Relaxed structures: Pca21 CoAsS(010) on F-43m AlAs(110)

3 cells of CoAsS(010) on 4 of AlAs(110), with [101] along [1-10]; the film is strained by +2.3% and −3.6% in the plane and +0.4% along its normal. The learned potential PET-MAD placed the film on the substrate, for up to three pairs of terminations. DFT then relaxed up to 6 Å on each side of the interface, with the rest of the substrate held and the rest of the film rigid, and the same atoms of each slab alone.

The interface (36 Al, 84 As, 48 Co and 48 S atoms), relaxed in r2SCAN+rVV10:
216
Lattice="-8.0146 0 0 -4.0073 -11.3344 0 0 0 51.84" pbc="T T F"
As -10.022 -7.254 6.504
As -6.015 -7.254 6.504
As -6.015 -1.587 6.504
As -2.008 -1.587 6.504
Al -8.018 -6.096 7.183
Al -4.011 -6.096 7.183
Al -8.018 -0.429 7.183
Al -4.011 -0.429 7.183
Al -10.018 -8.486 8.626
Al -6.01 -8.486 8.626
Al -6.01 -2.819 8.626
Al -2.003 -2.819 8.626
As -8.015 -9.909 8.739
As -4.008 -9.909 8.739
As -8.015 -4.242 8.739
As -4.008 -4.242 8.739
As -10.017 -7.112 10.703
As -6.01 -7.112 10.703
Al -8.013 -5.682 10.742
Al -4.006 -5.682 10.742
As -6.01 -1.445 10.703
As -2.003 -1.445 10.703
Al -8.013 -0.015 10.742
Al -4.006 -0.015 10.742
As -8.015 -9.918 12.725
As -4.007 -9.918 12.725
Al -10.018 -8.501 12.725
Al -6.011 -8.501 12.725
As -8.015 -4.25 12.725
As -4.007 -4.25 12.725
Al -6.011 -2.834 12.725
Al -2.004 -2.834 12.725
As -10.018 -7.084 14.729
As -6.011 -7.084 14.729
Al -8.015 -5.667 14.729
Al -4.007 -5.667 14.729
As -6.011 -1.417 14.729
As -2.004 -1.417 14.729
Al -4.007 0 14.729
Al 0 0 14.729
As -8.015 -9.918 16.732
As -4.007 -9.918 16.732
Al -10.018 -8.501 16.732
Al -6.011 -8.501 16.732
As -8.015 -4.25 16.732
As -4.007 -4.25 16.732
Al -6.011 -2.834 16.732
Al -2.004 -2.834 16.732
Al -4.033 -0.143 18.627
As -10.024 -6.958 18.678
As -6.011 -6.978 18.693
Al -7.999 -0.117 18.663
Al -8.021 -5.579 18.767
Al -4.006 -5.55 18.816
As -6.019 -1.556 18.806
As -2.005 -1.524 18.828
As -8.09 -9.894 20.414
As -3.941 -9.81 20.418
Al -6.043 -8.64 20.461
Al -9.989 -8.431 20.594
As -8.035 -4.273 20.886
As -3.992 -4.269 21.007
Al -6.035 -2.859 20.951
Al -1.979 -2.734 21.055
Al -8.181 -11.182 22.419
Al -3.918 -10.899 22.533
Al -4.108 -6.262 22.521
Al -7.937 -6.087 22.528
As -6.119 -7.701 22.641
As -1.957 -0.801 22.71
As -9.955 -7.391 22.814
As -6.168 -1.208 22.768
S -8.678 -10.368 24.532
S -3.728 -9.486 24.458
S -8.728 -2.886 24.595
S -3.729 -2.037 24.627
S -4.616 -6.45 24.782
S -7.678 -5.517 24.75
Co -9.741 -8.522 25.088
Co -5.615 -8.414 25.084
Co -1.755 -1.081 25.156
Co -5.633 -0.981 25.174
Co -9.609 -4.691 25.396
Co -5.709 -4.749 25.403
As -6.717 -10.393 25.746
As -7.682 -7.555 25.797
As -7.73 -0.032 25.789
As -6.788 -2.812 25.892
As -2.667 -6.613 25.96
As -3.681 -3.769 25.993
As -9.704 -9.428 27.288
As -4.744 -8.511 27.299
As -4.741 -0.953 27.326
As -1.696 -1.851 27.359
As -5.682 -5.647 27.465
As -8.731 -4.715 27.454
Co -7.665 -10.36 28.01
Co -3.702 -10.423 28.019
Co -7.703 -6.661 28.066
Co -3.643 -6.61 28.094
Co -3.692 -2.861 28.121
Co -7.675 -2.791 28.09
S -6.608 -8.501 28.658
S -9.689 -7.62 28.675
S -2.616 -4.72 28.731
S -5.686 -3.785 28.722
S -6.615 -0.916 28.677
S -1.683 -0.021 28.67
S -8.618 -10.38 30.125
S -3.679 -9.481 30.132
S -4.611 -6.602 30.125
S -7.686 -5.703 30.132
S -8.618 -2.824 30.125
S -3.679 -1.925 30.132
Co -9.709 -8.528 30.746
Co -5.701 -4.75 30.746
Co -1.694 -0.972 30.746
Co -5.653 -8.483 30.75
Co -9.66 -4.705 30.75
Co -5.653 -0.927 30.75
As -11.703 -11.309 31.472
As -6.751 -10.39 31.478
As -7.696 -7.531 31.472
As -2.744 -6.612 31.478
As -3.688 -3.752 31.472
As -6.751 -2.834 31.478
As -9.699 -9.421 32.917
As -4.745 -8.502 32.911
As -5.692 -5.643 32.917
As -8.752 -4.724 32.911
As -1.685 -1.865 32.917
As -4.745 -0.946 32.911
Co -7.657 -10.374 33.638
Co -3.698 -10.417 33.644
Co -7.705 -6.639 33.644
Co -3.65 -6.596 33.638
Co -3.698 -2.861 33.644
Co -7.657 -2.818 33.638
S -6.616 -8.491 34.262
S -9.69 -7.594 34.257
S -2.609 -4.713 34.262
S -5.682 -3.816 34.257
S -6.616 -0.935 34.262
S -1.675 -0.037 34.257
S -8.618 -10.38 35.696
S -3.679 -9.481 35.703
S -4.611 -6.602 35.696
S -7.686 -5.703 35.703
S -8.618 -2.824 35.696
S -3.679 -1.925 35.703
Co -9.709 -8.528 36.317
Co -5.653 -8.483 36.322
Co -9.66 -4.705 36.322
Co -5.701 -4.75 36.317
Co -1.694 -0.972 36.317
Co -5.653 -0.927 36.322
As -11.703 -11.309 37.044
As -6.751 -10.39 37.049
As -7.696 -7.531 37.044
As -2.744 -6.612 37.049
As -3.688 -3.752 37.044
As -6.751 -2.834 37.049
As -9.699 -9.421 38.489
As -4.745 -8.502 38.483
As -5.692 -5.643 38.489
As -8.752 -4.724 38.483
As -1.685 -1.865 38.489
As -4.745 -0.946 38.483
Co -7.657 -10.374 39.209
Co -3.698 -10.417 39.215
Co -7.705 -6.639 39.215
Co -3.65 -6.596 39.209
Co -3.698 -2.861 39.215
Co -7.657 -2.818 39.209
S -6.616 -8.491 39.833
S -9.69 -7.594 39.829
S -2.609 -4.713 39.833
S -5.682 -3.816 39.829
S -6.616 -0.935 39.833
S -1.675 -0.037 39.829
S -8.626 -10.381 41.27
S -3.677 -9.468 41.271
S -4.618 -6.603 41.27
S -7.684 -5.69 41.271
S -8.626 -2.825 41.27
S -3.677 -1.912 41.271
Co -9.709 -8.546 41.869
Co -5.639 -8.48 41.875
Co -5.701 -4.768 41.869
Co -9.647 -4.702 41.875
Co -1.694 -0.99 41.869
Co -5.639 -0.924 41.875
As -11.694 -11.328 42.577
As -6.728 -10.401 42.587
As -7.686 -7.55 42.577
As -2.721 -6.623 42.587
As -3.679 -3.772 42.577
As -6.728 -2.844 42.587
As -9.68 -9.441 44.134
As -4.727 -8.508 44.127
As -5.672 -5.663 44.134
As -8.734 -4.729 44.127
As -1.665 -1.885 44.134
As -4.727 -0.951 44.127
Co -3.716 -10.489 44.655
Co -7.573 -10.352 44.658
Co -7.724 -6.71 44.655
Co -3.566 -6.574 44.658
Co -3.716 -2.932 44.655
Co -7.573 -2.796 44.658
S -5.688 -11.301 45.349
S -9.695 -7.523 45.349
S -5.688 -3.745 45.349
S -6.693 -8.472 45.363
S -2.685 -4.694 45.363
S -6.693 -0.916 45.363

The strained slab of Pca21 CoAsS(010) alone (48 As, 48 Co and 48 S atoms), relaxed in r2SCAN+rVV10:
144
Lattice="-8.0146 0 0 -4.0073 -11.3344 0 0 0 34.56" pbc="T T F"
S -8.74 -10.312 6.874
S -3.74 -9.376 6.896
S -4.733 -6.534 6.874
S -7.747 -5.598 6.896
S -8.74 -2.756 6.874
S -3.74 -1.82 6.896
Co -9.764 -8.556 7.599
Co -5.613 -8.443 7.593
Co -5.757 -4.777 7.599
Co -9.621 -4.665 7.593
Co -1.749 -0.999 7.599
Co -5.613 -0.887 7.593
As -11.719 -11.282 8.133
As -6.784 -10.364 8.141
As -7.712 -7.504 8.133
As -2.777 -6.586 8.141
As -3.704 -3.726 8.133
As -6.784 -2.808 8.141
As -9.706 -9.412 9.675
As -4.739 -8.502 9.663
As -5.699 -5.634 9.675
As -8.747 -4.724 9.663
As -1.691 -1.856 9.675
As -4.739 -0.946 9.663
Co -3.707 -10.416 10.368
Co -7.673 -10.349 10.359
Co -7.715 -6.638 10.368
Co -3.666 -6.571 10.359
Co -3.707 -2.86 10.368
Co -7.673 -2.792 10.359
S -6.626 -8.48 10.989
S -9.702 -7.571 10.988
S -2.619 -4.702 10.989
S -5.695 -3.793 10.988
S -6.626 -0.924 10.989
S -1.687 -0.015 10.988
S -8.63 -10.366 12.426
S -3.691 -9.467 12.433
S -4.622 -6.588 12.426
S -7.698 -5.689 12.433
S -8.63 -2.81 12.426
S -3.691 -1.911 12.433
Co -9.721 -8.514 13.047
Co -5.713 -4.735 13.047
Co -1.706 -0.957 13.047
Co -5.665 -8.469 13.051
Co -9.672 -4.691 13.051
Co -5.665 -0.913 13.051
As -11.715 -11.294 13.773
As -6.763 -10.376 13.779
As -7.708 -7.516 13.773
As -2.756 -6.597 13.779
As -3.7 -3.738 13.773
As -6.763 -2.819 13.779
As -9.711 -9.407 15.218
As -4.757 -8.488 15.213
As -5.704 -5.629 15.218
As -8.764 -4.71 15.213
As -1.696 -1.851 15.218
As -4.757 -0.931 15.213
Co -7.669 -10.36 15.939
Co -3.71 -10.403 15.945
Co -7.717 -6.625 15.945
Co -3.662 -6.582 15.939
Co -7.669 -2.803 15.939
Co -3.71 -2.846 15.945
S -6.628 -8.477 16.563
S -9.701 -7.579 16.558
S -2.62 -4.699 16.563
S -5.694 -3.801 16.558
S -6.628 -0.921 16.563
S -1.687 -0.023 16.558
S -8.63 -10.366 17.997
S -3.691 -9.467 18.004
S -4.622 -6.588 17.997
S -7.698 -5.689 18.004
S -8.63 -2.81 17.997
S -3.691 -1.911 18.004
Co -9.721 -8.514 18.618
Co -5.665 -8.469 18.623
Co -9.672 -4.691 18.623
Co -5.713 -4.735 18.618
Co -1.706 -0.957 18.618
Co -5.665 -0.913 18.623
As -11.715 -11.294 19.344
As -7.708 -7.516 19.344
As -3.7 -3.738 19.344
As -6.763 -10.376 19.35
As -2.756 -6.597 19.35
As -6.763 -2.819 19.35
As -9.711 -9.407 20.79
As -4.757 -8.488 20.784
As -5.704 -5.629 20.79
As -8.764 -4.71 20.784
As -1.696 -1.851 20.79
As -4.757 -0.931 20.784
Co -7.669 -10.36 21.51
Co -3.71 -10.403 21.517
Co -7.717 -6.625 21.517
Co -3.662 -6.582 21.51
Co -7.669 -2.803 21.51
Co -3.71 -2.846 21.517
S -6.628 -8.477 22.134
S -9.701 -7.579 22.13
S -2.62 -4.699 22.134
S -5.694 -3.801 22.13
S -6.628 -0.921 22.134
S -1.687 -0.023 22.13
S -8.637 -10.367 23.571
S -3.688 -9.454 23.572
S -4.63 -6.589 23.571
S -7.696 -5.676 23.572
S -8.637 -2.811 23.571
S -3.689 -1.898 23.572
Co -9.72 -8.532 24.17
Co -5.651 -8.466 24.176
Co -5.713 -4.754 24.17
Co -9.659 -4.687 24.176
Co -1.706 -0.976 24.17
Co -5.651 -0.909 24.176
As -11.705 -11.314 24.878
As -6.74 -10.386 24.888
As -7.698 -7.535 24.878
As -2.732 -6.608 24.888
As -3.691 -3.757 24.878
As -6.74 -2.83 24.888
As -9.691 -9.427 26.435
As -4.739 -8.493 26.428
As -5.684 -5.649 26.435
As -8.746 -4.715 26.428
As -1.677 -1.871 26.435
As -4.739 -0.937 26.428
Co -3.728 -10.474 26.956
Co -7.585 -10.338 26.959
Co -7.736 -6.696 26.956
Co -3.578 -6.56 26.959
Co -3.728 -2.918 26.956
Co -7.585 -2.782 26.959
S -5.7 -11.287 27.65
S -6.705 -8.458 27.664
S -9.707 -7.509 27.65
S -2.697 -4.68 27.664
S -5.7 -3.731 27.65
S -6.705 -0.902 27.664
